Relaxed point defects in Lu3AlO6 (R-3)

Each is one defect in a periodic cell, named by the atoms that it adds and removes. Nearby atoms may have rearranged, and its site needn't be the most stable one. Unless it was free, the lattice is the bulk crystal's, which may come from another functional.

One interstitial Na atom (Al8Lu24NaO48, charge +1), loosely relaxed in r2SCAN:
81
Lattice="0 0 -10.4285 -9.06 5.2308 -3.4762 9.06 5.2308 -3.4762" pbc="T T T"
Al 0 10.46 -17.334
O 0.578 9.044 -16.137
Lu -1.527 8.552 -15.351
O 2.92 8.059 -14.644
O 3.871 4.156 -13.18
O -1.028 9.094 -13.199
O 0.58 3.802 -12.764
O -1.501 5.46 -12.774
O 0.958 6.456 -12.79
O 7.544 5.441 -12.66
Lu -3.647 5.768 -12.604
Lu 2.302 8.185 -12.568
Lu 5.357 5.741 -12.533
Lu -6.64 4.865 -11.87
Lu -1.405 3.464 -11.832
Lu 2.233 4.913 -11.791
Lu -0.814 7.334 -11.794
O -5.435 6.639 -11.628
O 3.58 6.647 -11.595
O -2.985 7.629 -11.584
O 5.519 3.904 -11.167
O -3.519 3.963 -11.2
O 2.85 2.823 -11.147
O 0.659 8.932 -11.126
O -1.024 3.971 -9.768
O -7.366 5.026 -9.716
O 1.666 5.032 -9.704
O -0.625 6.806 -9.705
O -3.977 6.432 -9.297
O 5.115 6.407 -9.312
O 3.003 8.063 -9.286
O 0.939 1.206 -9.184
Lu 2.292 2.949 -9.063
Lu -3.17 4.419 -9.129
Lu 5.937 4.375 -9.091
Lu 0.84 8.365 -9.037
Al 0.011 5.275 -8.711
Al -9.058 5.231 -8.49
Lu -0.891 2.28 -8.399
Lu -2.298 7.513 -8.357
Lu -5.943 6.091 -8.315
Lu 3.14 6.076 -8.316
O -3.033 2.437 -8.151
O 3.964 4.041 -8.119
O -5.115 4.062 -8.108
O -0.951 9.242 -8.033
O 0.624 3.732 -7.693
O -1.672 5.433 -7.728
O 7.408 5.427 -7.653
O 1.021 6.583 -7.668
Na -0.001 0 -7.527
Al -4.536 2.62 -6.972
Al 4.536 2.621 -6.974
O -2.924 7.592 -6.291
O -0.669 1.572 -6.244
O -5.581 6.518 -6.228
O 3.528 6.506 -6.228
O 2.992 2.833 -5.837
O -3.582 3.804 -5.819
O 5.477 3.831 -5.812
Lu -2.24 5.506 -5.658
Lu 0.822 3.131 -5.617
Lu 6.826 5.549 -5.564
Lu 1.414 6.998 -5.582
Al 4.565 7.816 -5.234
Lu -5.357 4.72 -4.876
Lu -2.299 2.274 -4.838
Lu 3.693 4.707 -4.839
O -0.591 6.618 -4.678
O -0.957 4.004 -4.634
O -7.53 5.014 -4.556
O 1.519 5.006 -4.643
O 0.997 1.334 -4.174
O -3.864 6.298 -4.249
O 5.194 6.286 -4.193
Al 0.003 5.224 -3.498
O -2.852 2.369 -2.752
O -5.111 4.133 -2.812
Lu 1.394 1.773 -2.082
Al 4.489 2.602 -1.759
O -0.58 1.431 -1.081

One interstitial Na atom (Al8Lu24NaO48, charge -1), loosely relaxed in r2SCAN:
81
Lattice="0 0 -10.4285 -9.06 5.2308 -3.4762 9.06 5.2308 -3.4762" pbc="T T T"
O 0.526 9.054 -16.164
Lu -1.611 8.751 -15.399
O 2.793 8.035 -14.749
O -3.88 6.357 -14.641
Na 0.661 8.314 -13.979
Al 0.034 5.254 -13.91
O -5.161 4.184 -13.204
O 3.856 4.254 -13.169
O -1.086 9.141 -13.219
O 0.587 3.818 -12.764
O -1.471 5.474 -12.761
O 7.488 5.519 -12.787
O 1.021 6.48 -12.76
Lu -3.655 5.769 -12.58
Lu 5.284 5.979 -12.602
Lu 2.743 8.098 -12.528
Al 4.487 2.67 -12.164
Al 0.018 10.446 -12.104
Lu -1.4 3.457 -11.794
Lu -6.755 4.921 -11.832
Lu 2.236 4.907 -11.746
Lu -0.818 7.331 -11.736
O -5.455 6.637 -11.615
O -2.987 7.624 -11.553
O -3.475 3.995 -11.271
O 3.574 6.55 -11.221
O 2.843 2.835 -11.138
O 5.468 3.974 -11.131
O 0.6 8.931 -11.117
Al -0.01 0.007 -10.411
Al -4.537 7.81 -10.427
O -1.078 3.833 -9.681
O -7.319 4.916 -9.693
O 1.572 4.949 -9.701
O -0.657 6.739 -9.703
O 0.948 1.198 -9.258
O -3.997 6.341 -9.296
Lu 2.268 2.933 -9.061
Lu -3.258 4.214 -9.123
Lu 5.919 4.387 -9.058
O 5.135 6.421 -9.084
O 3.008 8.068 -9.109
Lu 0.839 8.368 -9.071
Al -0.063 5.184 -8.689
Lu 3.102 6.027 -8.358
Lu -5.938 6.052 -8.266
Lu -2.316 7.431 -8.346
Lu -0.84 2.092 -8.245
O 3.937 4.006 -8.104
O -0.956 9.2 -8.052
O -2.92 2.399 -7.794
O -5.097 4.115 -7.747
O 7.429 5.409 -7.658
O 0.982 6.529 -7.743
O 0.635 3.672 -7.649
O -1.665 5.413 -7.639
Al -4.475 2.615 -6.735
O 3.496 6.485 -6.282
O -2.943 7.625 -6.275
O -0.558 1.497 -6.187
O -5.57 6.6 -6.21
O 3.006 2.807 -5.795
O 5.473 3.773 -5.805
Lu 1.393 6.961 -5.735
Lu 0.855 3.121 -5.579
O -3.555 3.825 -5.595
Lu 6.837 5.514 -5.589
Lu -2.232 5.553 -5.577
Al 4.535 7.838 -5.217
Lu 3.702 4.717 -4.854
Lu -2.223 2.269 -4.794
Lu -5.369 4.768 -4.841
O 1.519 5.044 -4.673
O -0.909 4.043 -4.625
O -7.554 5.023 -4.605
O -0.574 6.722 -4.63
O 5.192 6.249 -4.318
O 1.026 1.317 -4.176
O -2.824 2.378 -2.747
Lu 1.39 1.788 -2.103
O -0.573 1.412 -1.166

One interstitial Na atom (Al8Lu24NaO48, atomic moments summing to 0.5 μB), relaxed in r2SCAN:
81
Lattice="0 0 -10.4285 -9.06 5.2308 -3.4762 9.06 5.2308 -3.4762" pbc="T T T"
O 0.537 9.044 -16.162
Lu -1.595 8.727 -15.386
O 2.815 8.037 -14.686
O -3.878 6.347 -14.628
Na 0.644 8.304 -14.002
Al 0.023 5.247 -13.909
Al 9.054 5.229 -13.886
O -5.162 4.169 -13.19
O 3.855 4.224 -13.171
O -1.083 9.136 -13.209
O 0.582 3.815 -12.761
O 7.486 5.49 -12.78
O 1.005 6.482 -12.754
O -1.483 5.466 -12.747
Lu -3.664 5.758 -12.561
Lu 5.299 5.892 -12.569
Lu 2.627 8.121 -12.472
Al 4.485 2.651 -12.163
Lu -1.401 3.456 -11.783
Lu -6.76 4.923 -11.825
Lu 2.229 4.895 -11.754
Lu -0.833 7.323 -11.733
O -5.46 6.637 -11.602
O -2.995 7.627 -11.556
O 3.586 6.565 -11.298
O -3.502 3.967 -11.21
O 0.667 8.895 -11.163
O 2.847 2.829 -11.139
O 5.478 3.987 -11.148
Al -4.535 7.825 -10.427
O -1.059 3.857 -9.681
O -7.341 4.934 -9.697
O 1.599 4.967 -9.699
O -0.656 6.752 -9.698
O 0.943 1.197 -9.256
O -3.982 6.368 -9.291
O 3.014 8.068 -9.159
Lu 2.273 2.937 -9.058
Lu -3.201 4.292 -9.086
Lu 5.928 4.389 -9.057
O 5.143 6.423 -9.129
Lu 0.843 8.365 -9.078
Al -0.044 5.193 -8.691
Al -9.041 5.219 -8.64
Lu 3.117 6.037 -8.352
Lu -0.835 2.089 -8.258
Lu -5.935 6.073 -8.272
Lu -2.309 7.463 -8.338
O 3.942 4.016 -8.104
O -0.951 9.209 -8.06
O -2.957 2.399 -7.9
O -5.073 4.107 -7.828
O 0.632 3.677 -7.653
O -1.679 5.419 -7.656
O 0.991 6.536 -7.737
O 7.441 5.401 -7.642
Al -4.469 2.617 -6.773
O 3.505 6.5 -6.271
O -2.94 7.623 -6.267
O -0.588 1.508 -6.192
O -5.569 6.569 -6.206
O 3.005 2.815 -5.795
O 5.472 3.795 -5.798
Lu 1.406 6.961 -5.729
Lu 0.847 3.122 -5.58
O -3.553 3.818 -5.637
Lu 6.828 5.529 -5.572
Lu -2.237 5.551 -5.579
Al 4.53 7.839 -5.225
Lu -2.232 2.269 -4.781
Lu 3.697 4.717 -4.846
Lu -5.366 4.753 -4.83
O 1.518 5.043 -4.666
O -0.919 4.04 -4.621
O -7.549 5.013 -4.601
O -0.573 6.712 -4.629
O 5.169 6.281 -4.262
O 1.024 1.314 -4.181
O -2.837 2.382 -2.733
Lu 1.389 1.779 -2.1
O -0.575 1.416 -1.149

One interstitial Cu atom (Al8CuLu24O48, charge +3, atomic moments summing to 1.9 μB), relaxed in r2SCAN:
81
Lattice="0 0 -10.4285 -9.06 5.2308 -3.4762 9.06 5.2308 -3.4762" pbc="T T T"
O 0.549 9.107 -15.961
Lu -1.593 8.471 -15.373
O 2.945 8.064 -14.635
O -0.954 9.202 -13.3
O 3.855 4.156 -13.153
O 0.572 3.782 -12.783
O -1.483 5.452 -12.783
O 0.957 6.444 -12.807
Lu -3.614 5.781 -12.638
Lu 2.293 8.157 -12.578
O 7.612 5.436 -12.486
Lu 5.334 5.735 -12.497
Lu -6.537 4.849 -11.891
Lu -1.409 3.465 -11.833
Lu 2.208 4.895 -11.776
Lu -0.795 7.319 -11.787
O -5.406 6.646 -11.642
O 3.567 6.643 -11.608
O -2.949 7.653 -11.625
O 5.511 3.879 -11.16
O -3.519 3.967 -11.225
O 2.81 2.796 -11.118
O 0.657 8.939 -11.147
Al 0.001 0.001 -10.347
O -1.02 4.021 -9.796
O -7.491 5.035 -9.821
O 1.673 5.048 -9.677
O -0.606 6.834 -9.713
O -3.98 6.45 -9.308
O 5.102 6.412 -9.329
O 2.99 8.077 -9.304
Lu -3.198 4.44 -9.16
Lu 5.918 4.398 -9.101
O 0.902 1.153 -9.009
Lu 2.301 2.977 -9.022
Lu 0.845 8.383 -9.029
Al 0.016 5.306 -8.711
Lu -0.928 2.375 -8.418
Lu -2.296 7.507 -8.36
Lu -5.939 6.113 -8.308
Lu 3.136 6.102 -8.298
O -3.05 2.457 -8.165
O -5.152 4.08 -8.149
O 3.97 4.052 -8.131
O -0.951 9.243 -7.933
O -1.675 5.43 -7.75
O 0.606 3.75 -7.685
O 7.414 5.425 -7.671
Cu 0 0 -7.551
O 1.017 6.631 -7.64
Al -4.555 2.631 -6.985
Al 4.556 2.63 -6.986
O -0.613 1.456 -6.346
O -2.972 7.568 -6.322
O -5.613 6.519 -6.236
O 3.535 6.492 -6.2
O 3.003 2.838 -5.852
O -3.595 3.79 -5.831
O 5.5 3.835 -5.831
Lu -2.245 5.471 -5.686
Lu 0.851 3.138 -5.627
Lu 6.839 5.539 -5.554
Lu 1.427 6.982 -5.544
Al 4.589 7.797 -5.233
Al 0.001 0.001 -4.997
Lu -5.353 4.719 -4.88
Lu -2.323 2.262 -4.832
Lu 3.718 4.696 -4.823
O -0.956 3.96 -4.673
O 1.525 4.997 -4.656
O -0.602 6.591 -4.689
O -7.528 5.016 -4.458
O -3.863 6.296 -4.274
O 0.993 1.331 -4.195
O 5.236 6.266 -4.165
Al 0.001 5.201 -3.511
O -2.838 2.341 -2.76
O -5.067 4.106 -2.842
Lu 1.379 1.771 -2.078
Al 4.458 2.591 -1.758
O -0.577 1.434 -0.982

One interstitial Cu atom (Al8CuLu24O48, charge -1), loosely relaxed in r2SCAN:
81
Lattice="0 0 -10.4285 -9.06 5.2308 -3.4762 9.06 5.2308 -3.4762" pbc="T T T"
Al -4.471 7.875 -15.654
Lu -1.309 8.782 -15.33
O 2.807 8.113 -14.671
O 5.054 6.355 -14.624
Al 0.003 5.263 -13.909
Cu -0.004 10.458 -13.916
O 3.89 4.176 -13.198
O 7.446 5.451 -13.15
O -1.097 8.947 -13.066
O -1.54 5.455 -12.768
O 0.953 6.469 -12.752
O 0.593 3.857 -12.731
Lu 5.375 5.746 -12.584
Lu 2.309 8.204 -12.56
Lu -3.735 5.738 -12.55
Al -4.582 2.653 -12.178
Lu -1.409 3.463 -11.825
Lu -6.952 4.94 -11.845
Lu 2.26 4.943 -11.787
Lu -0.844 7.265 -11.74
O -5.524 6.628 -11.597
O 3.597 6.657 -11.59
O -3.03 7.598 -11.541
O -3.539 3.96 -11.159
O 5.62 3.978 -11.197
O 2.978 2.911 -11.148
O 0.666 8.884 -11.052
O -1.008 3.88 -9.754
O 0.996 1.288 -9.673
O 1.673 5.005 -9.72
O -0.631 6.715 -9.673
O -7.21 5.04 -9.578
O -3.953 6.399 -9.29
O 5.128 6.403 -9.275
O 3.043 8.023 -9.254
Lu 2.292 2.933 -9.111
Lu -3.1 4.354 -9.074
Lu 5.95 4.357 -9.083
Lu 0.865 8.258 -8.971
Al -0.005 5.167 -8.702
Lu -0.798 1.974 -8.373
Lu 3.15 6.036 -8.313
Lu -5.869 6.102 -8.26
Lu -2.294 7.511 -8.348
O -0.957 9.241 -8.315
O -2.978 2.362 -8.12
O -5.067 4.039 -8.065
O 3.964 4.02 -8.114
Al -9.052 5.234 -8.132
O 0.638 3.605 -7.723
O -1.662 5.414 -7.684
O 1.031 6.427 -7.669
O 7.366 5.444 -7.58
Al -4.504 2.599 -6.953
Al 4.503 2.601 -6.955
O -2.855 7.646 -6.277
O 3.499 6.515 -6.245
O -5.501 6.56 -6.197
O 0.622 8.954 -6.2
O -0.756 1.706 -6.112
O 2.983 2.822 -5.799
O -3.568 3.837 -5.809
O 5.428 3.815 -5.781
Lu 0.803 3.131 -5.611
Lu -2.222 5.595 -5.6
Lu 1.399 7.011 -5.629
Lu 6.719 5.583 -5.501
Lu -5.359 4.723 -4.869
Lu -2.342 2.329 -4.787
Lu 3.657 4.717 -4.838
O -7.524 5.013 -4.84
O -0.959 4.055 -4.593
O 1.503 5.016 -4.637
O -0.556 6.7 -4.648
O -3.858 6.316 -4.206
O 1.035 1.37 -4.098
O -5.198 4.167 -2.798
O -2.93 2.42 -2.725
Lu 1.475 1.851 -2.018
O -0.581 1.44 -1.363
Al 0 0.001 -0.212

One interstitial Cu atom (Al8CuLu24O48, charge -3), loosely relaxed in r2SCAN:
81
Lattice="0 0 -10.4285 -9.06 5.2308 -3.4762 9.06 5.2308 -3.4762" pbc="T T T"
Lu -1.315 8.713 -15.391
O 2.889 8.049 -14.706
O 5.057 6.332 -14.62
Al -0.012 5.285 -13.879
Cu 0.062 10.158 -13.811
O -1.291 8.522 -13.263
O 7.475 5.424 -13.122
O 0.959 6.47 -12.761
O 0.6 3.876 -12.681
O -1.523 5.468 -12.679
Lu 5.37 5.733 -12.589
Lu 2.302 8.238 -12.619
Lu -3.708 5.76 -12.545
Al -4.557 2.648 -12.176
Lu -6.919 4.894 -11.901
Lu -1.401 3.466 -11.81
Lu 2.276 4.953 -11.8
Lu -0.814 7.255 -11.696
O -5.482 6.651 -11.639
O 3.578 6.669 -11.624
O -3.005 7.611 -11.459
O 5.569 3.977 -11.252
O 2.971 2.899 -11.168
O -3.527 3.986 -11.146
O 0.641 8.927 -11.055
Al 4.536 7.826 -10.456
O 1.692 5.012 -9.752
O -1.001 3.855 -9.731
O -6.935 5.032 -9.732
O 1.004 1.234 -9.608
O -0.597 6.703 -9.62
O -3.955 6.406 -9.278
O 5.11 6.401 -9.325
Lu 6.041 4.346 -9.151
O 3.025 8.011 -9.243
Lu 2.319 2.921 -9.121
Lu -3.099 4.349 -9.063
Lu 0.868 8.258 -8.909
Al 0.024 5.14 -8.687
Lu -2.293 7.501 -8.371
O -0.984 9.256 -8.353
Lu -0.8 1.929 -8.303
Lu 3.159 6.009 -8.326
Lu -5.868 6.119 -8.301
O -3.036 2.353 -8.217
O 4.016 4.02 -8.164
O -5.076 4.044 -8.039
O 0.745 3.616 -7.771
O -1.651 5.405 -7.691
O 1.059 6.389 -7.654
O 7.294 5.5 -7.557
Al 4.51 2.624 -6.967
O 0.677 8.908 -6.408
O -1.081 2.423 -6.311
O 3.531 6.495 -6.27
O -2.878 7.595 -6.316
O -5.505 6.568 -6.209
O 2.974 2.844 -5.84
O -3.623 3.847 -5.818
O 5.412 3.824 -5.753
Lu 0.726 3.177 -5.621
Lu -2.212 5.544 -5.62
Lu 1.409 7.033 -5.605
Lu 6.704 5.587 -5.48
Al -4.473 7.864 -5.246
Lu -5.373 4.737 -4.888
Lu 3.628 4.721 -4.854
O -7.527 5.064 -4.902
Lu -2.424 2.363 -4.772
O -0.551 6.631 -4.74
Al -0.053 0.088 -4.642
O 1.489 5.014 -4.621
O -1.011 4.08 -4.408
O -3.854 6.306 -4.215
O 1.025 1.452 -4.134
O -5.146 4.155 -2.829
O 3.867 4.161 -2.799
O -2.921 2.43 -2.66
Lu 1.48 1.883 -2.06
O -0.566 1.444 -1.356
Al 0.012 0.011 -0.237

One interstitial Cu atom (Al8CuLu24O48, charge -2, atomic moments summing to 0.6 μB), relaxed in r2SCAN:
81
Lattice="0 0 -10.4285 -9.06 5.2308 -3.4762 9.06 5.2308 -3.4762" pbc="T T T"
Al -4.474 7.877 -15.652
Lu -1.323 8.755 -15.342
O 2.811 8.061 -14.7
O 5.036 6.346 -14.617
Al 0.005 5.265 -13.903
Cu 0.013 10.443 -13.798
O -1.26 8.642 -13.214
O 7.449 5.452 -13.141
O 0.964 6.472 -12.774
O 0.601 3.862 -12.701
O -1.529 5.449 -12.736
Lu 5.361 5.745 -12.583
Lu 2.326 8.238 -12.58
Lu -3.72 5.748 -12.541
Al -4.583 2.648 -12.171
Lu -6.917 4.938 -11.866
Lu -1.407 3.46 -11.823
Lu 2.268 4.956 -11.796
Lu -0.831 7.238 -11.731
O -5.498 6.655 -11.649
O 3.585 6.671 -11.6
O -3.021 7.592 -11.473
O 5.576 3.998 -11.226
O 2.978 2.92 -11.144
O -3.541 3.968 -11.147
O 0.683 8.86 -11.037
Al 4.556 7.828 -10.431
O -1.013 3.894 -9.755
O 1 1.283 -9.658
O -6.896 5.032 -9.73
O 1.68 5.026 -9.739
O -0.624 6.712 -9.639
O -3.954 6.41 -9.266
O 5.126 6.393 -9.3
O 3.045 8.014 -9.231
Lu 2.3 2.946 -9.106
Lu 5.987 4.328 -9.107
Lu -3.111 4.363 -9.067
Lu 0.874 8.246 -8.948
Al 0.003 5.165 -8.696
Lu -0.815 1.995 -8.376
Lu 3.164 6.02 -8.323
Lu -5.86 6.118 -8.263
Lu -2.291 7.508 -8.349
O -0.953 9.242 -8.314
O -3.019 2.369 -8.183
O 3.993 4.021 -8.128
O -5.064 4.047 -8.008
O 0.685 3.636 -7.751
O -1.661 5.409 -7.672
O 1.047 6.422 -7.668
O 7.32 5.444 -7.551
Al 4.504 2.606 -6.953
O -0.95 2.052 -6.262
O 3.517 6.497 -6.263
O -2.865 7.632 -6.282
O -5.501 6.561 -6.172
O 0.618 8.956 -6.189
O 2.973 2.827 -5.826
O -3.58 3.836 -5.793
O 5.418 3.818 -5.749
Lu 0.755 3.128 -5.625
Lu -2.219 5.581 -5.591
Lu 1.406 7 -5.633
Lu 6.705 5.583 -5.464
Lu -5.357 4.724 -4.873
Lu -2.378 2.336 -4.775
Lu 3.634 4.712 -4.846
O -7.525 5.015 -4.837
O -0.541 6.665 -4.704
O 1.491 5.001 -4.646
Al -0.008 0.006 -4.542
O -0.976 4.06 -4.51
O -3.854 6.315 -4.197
O 1.046 1.4 -4.082
O -5.175 4.163 -2.805
O 3.871 4.166 -2.786
O -2.931 2.416 -2.681
Lu 1.484 1.865 -1.997
O -0.575 1.436 -1.361
Al 0.003 0.002 -0.207

One interstitial Cu atom (Al8CuLu24O48, atomic moments summing to 0.7 μB), loosely relaxed in r2SCAN:
81
Lattice="0 0 -10.4285 -9.06 5.2308 -3.4762 9.06 5.2308 -3.4762" pbc="T T T"
Lu -1.374 8.71 -15.347
O 2.838 8.087 -14.668
O 5.099 6.334 -14.626
O 3.882 4.169 -13.192
O -1.09 8.963 -13.134
O 7.482 5.449 -13.001
O -1.527 5.453 -12.771
O 0.956 6.466 -12.769
O 0.588 3.84 -12.742
Lu -3.705 5.747 -12.569
Lu 5.364 5.744 -12.572
Lu 2.32 8.189 -12.571
Lu -6.855 4.919 -11.867
Lu -1.407 3.462 -11.825
Lu 2.247 4.93 -11.785
Lu -0.838 7.272 -11.761
O -5.493 6.635 -11.613
O 3.589 6.651 -11.593
O -3.012 7.61 -11.557
O -3.533 3.96 -11.173
O 5.586 3.961 -11.191
O 2.939 2.879 -11.149
O 0.668 8.894 -11.078
O -1.015 3.889 -9.748
O -7.213 5.037 -9.656
O 1.671 5.017 -9.714
O -0.63 6.738 -9.689
O 0.977 1.258 -9.522
O -3.957 6.41 -9.294
O 5.124 6.402 -9.291
O 3.031 8.035 -9.265
Lu 2.294 2.944 -9.098
Lu -3.123 4.374 -9.092
Lu 5.933 4.357 -9.093
Lu 0.862 8.283 -8.993
Al 0 5.197 -8.706
Lu -0.833 2.07 -8.395
Lu -5.878 6.103 -8.281
Lu 3.148 6.053 -8.31
Lu -2.293 7.512 -8.349
O -0.951 9.243 -8.233
O -2.999 2.385 -8.135
O -5.084 4.048 -8.079
O 3.965 4.029 -8.117
O 0.64 3.645 -7.716
O -1.663 5.422 -7.699
O 1.025 6.477 -7.673
O 7.37 5.438 -7.602
Al -4.516 2.607 -6.961
Al 4.516 2.608 -6.963
Cu 0.001 0.002 -6.949
O -2.857 7.639 -6.271
O -0.754 1.698 -6.183
O -5.521 6.548 -6.212
O 3.51 6.509 -6.239
O 0.602 8.986 -6.048
O 2.983 2.825 -5.818
O -3.574 3.829 -5.814
O 5.443 3.819 -5.79
Lu 0.809 3.145 -5.619
Lu -2.227 5.569 -5.618
Lu 1.403 7.003 -5.62
Lu 6.745 5.573 -5.519
Lu -5.36 4.721 -4.872
Lu -2.341 2.321 -4.803
Lu 3.668 4.709 -4.837
O -7.528 5.016 -4.757
Al 0.001 0 -4.666
O -0.566 6.672 -4.66
O -0.96 4.036 -4.606
O 1.509 5.013 -4.641
O -3.863 6.31 -4.222
O 1.025 1.361 -4.124
Al 0.003 5.247 -3.488
O -5.186 4.168 -2.792
O -2.909 2.408 -2.735
Lu 1.454 1.836 -2.038
Al -4.559 2.633 -1.753
Al 4.561 2.633 -1.754
O -0.58 1.435 -1.279
Al 0.001 0 -0.132

One interstitial Cu atom (Al8CuLu24O48, charge +2, atomic moments summing to 1 μB), loosely relaxed in r2SCAN:
81
Lattice="0 0 -10.4285 -9.06 5.2308 -3.4762 9.06 5.2308 -3.4762" pbc="T T T"
Al 0.011 10.444 -17.304
O 0.597 9.004 -16.157
Lu -1.528 8.502 -15.382
O 2.933 8.052 -14.643
O -0.955 9.208 -13.29
O 3.869 4.154 -13.158
O 0.573 3.793 -12.758
O -1.486 5.463 -12.753
O 0.956 6.456 -12.784
Lu -3.629 5.771 -12.622
Lu 2.286 8.18 -12.582
O 7.628 5.429 -12.494
Lu 5.36 5.729 -12.51
Lu -6.593 4.82 -11.916
Lu -1.406 3.461 -11.812
Lu 2.225 4.898 -11.781
Lu -0.805 7.346 -11.793
O -5.423 6.627 -11.643
O 3.571 6.647 -11.622
O -2.963 7.65 -11.619
O 5.535 3.882 -11.17
O -3.521 3.962 -11.212
O 2.83 2.799 -11.123
O 0.646 8.964 -11.14
Al 4.506 7.857 -10.468
O -1.025 3.991 -9.764
O -7.484 5.049 -9.817
O 1.671 5.027 -9.696
O -0.611 6.826 -9.719
O -3.982 6.444 -9.306
O 5.1 6.409 -9.332
O 2.994 8.069 -9.303
Lu -3.191 4.435 -9.151
Lu 5.927 4.392 -9.112
O 0.9 1.138 -9.017
Lu 2.289 2.95 -9.03
Lu 0.844 8.378 -9.031
Al 0.015 5.288 -8.717
Lu -0.918 2.339 -8.35
Lu -2.299 7.508 -8.364
Lu -5.949 6.103 -8.323
Lu 3.135 6.082 -8.313
O -3.054 2.449 -8.171
O 3.968 4.039 -8.144
O -5.149 4.075 -8.144
O -0.959 9.247 -7.984
O 0.621 3.75 -7.677
O -1.671 5.433 -7.739
O 7.393 5.421 -7.658
O 1.023 6.599 -7.672
Cu 0.008 0.014 -7.511
Al 4.543 2.622 -6.99
O -2.941 7.578 -6.31
O -0.69 1.605 -6.225
O -5.597 6.526 -6.246
O 3.542 6.488 -6.217
O 2.993 2.834 -5.851
O -3.592 3.798 -5.843
O 5.488 3.831 -5.828
Lu -2.246 5.488 -5.668
Lu 0.826 3.145 -5.605
Lu 6.833 5.544 -5.552
Lu 1.423 6.971 -5.583
Al 4.584 7.797 -5.232
Al -0.02 0.038 -4.991
Lu -5.353 4.723 -4.892
Lu -2.326 2.279 -4.828
Lu 3.707 4.695 -4.827
O -0.591 6.599 -4.674
O -0.969 3.997 -4.625
O 1.526 4.996 -4.626
O -7.521 5.028 -4.509
O -3.866 6.291 -4.264
O 0.999 1.337 -4.176
O 5.222 6.265 -4.169
Al 0 5.216 -3.489
O -5.071 4.102 -2.846
O -2.833 2.349 -2.739
Lu 1.391 1.775 -2.075
Al 4.481 2.592 -1.759
O -0.571 1.429 -1.002

One interstitial C atom (Al8CLu24O48, charge +2), loosely relaxed in r2SCAN:
81
Lattice="0 0 -10.4285 -9.06 5.2308 -3.4762 9.06 5.2308 -3.4762" pbc="T T T"
O 0.592 9.024 -16.316
Al -4.518 7.825 -15.612
Lu -1.454 8.617 -15.515
O 5.176 6.281 -14.595
O 2.946 8.116 -14.621
Al -0.006 5.212 -13.867
C 0.435 9.081 -13.665
O -0.84 9.263 -13.343
O 3.897 4.134 -13.131
O 7.543 5.457 -12.758
O 0.594 3.768 -12.736
O -1.495 5.429 -12.699
O 0.96 6.371 -12.675
Lu -3.65 5.74 -12.55
Lu 2.338 8.053 -12.567
Lu 5.37 5.732 -12.528
Al -4.494 2.595 -12.147
Lu -6.742 4.869 -11.985
Lu -1.381 3.428 -11.762
Lu 2.245 4.854 -11.73
Lu -0.804 7.26 -11.711
O -5.469 6.592 -11.552
O 3.585 6.599 -11.567
O -2.959 7.643 -11.599
O -3.489 3.941 -11.163
O 5.628 3.899 -11.15
O 0.608 8.981 -11.166
O 2.901 2.793 -11.099
Al -0.001 0.025 -10.439
Al -4.527 7.831 -10.416
Al 4.514 7.821 -10.424
O -7.886 4.933 -9.916
O -0.999 3.847 -9.674
O 1.667 4.991 -9.652
O -0.602 6.744 -9.695
O 0.939 1.209 -9.264
O -3.935 6.399 -9.289
O 5.081 6.401 -9.264
O 2.999 8.048 -9.282
Lu -3.116 4.347 -9.082
Lu 5.861 4.385 -9.07
Lu 2.28 2.929 -9.021
Lu 0.846 8.356 -9.028
Al 0.012 5.2 -8.652
Lu -2.274 7.482 -8.352
Lu 3.109 6.072 -8.264
Lu -0.84 2.091 -8.246
Lu -5.828 6.116 -8.219
O -3.026 2.384 -8.088
O -5.158 4.048 -8.144
O 3.968 4.023 -8.1
O -0.958 9.228 -8.073
O -1.654 5.421 -7.691
O 7.342 5.397 -7.661
O 0.645 3.671 -7.628
O 1.008 6.559 -7.63
O -2.903 7.589 -6.291
O -5.51 6.527 -6.206
O 3.513 6.5 -6.181
O -0.687 1.602 -6.098
O 3.002 2.808 -5.79
O -3.593 3.815 -5.833
O 5.466 3.801 -5.79
Lu 0.834 3.174 -5.553
Lu -2.228 5.521 -5.614
Lu 6.789 5.534 -5.547
Lu 1.408 7.003 -5.53
Al -0.079 0.198 -4.942
Lu -5.339 4.708 -4.855
Lu -2.362 2.319 -4.795
Lu 3.697 4.697 -4.794
O -0.968 4.017 -4.579
O -7.504 5.014 -4.6
O 1.525 5.022 -4.579
O -0.605 6.648 -4.61
O 1.107 1.318 -4.185
O -3.85 6.284 -4.208
O -5.119 4.137 -2.797
O -2.863 2.366 -2.715
Lu 1.439 1.78 -2.056
O -0.558 1.39 -1.183
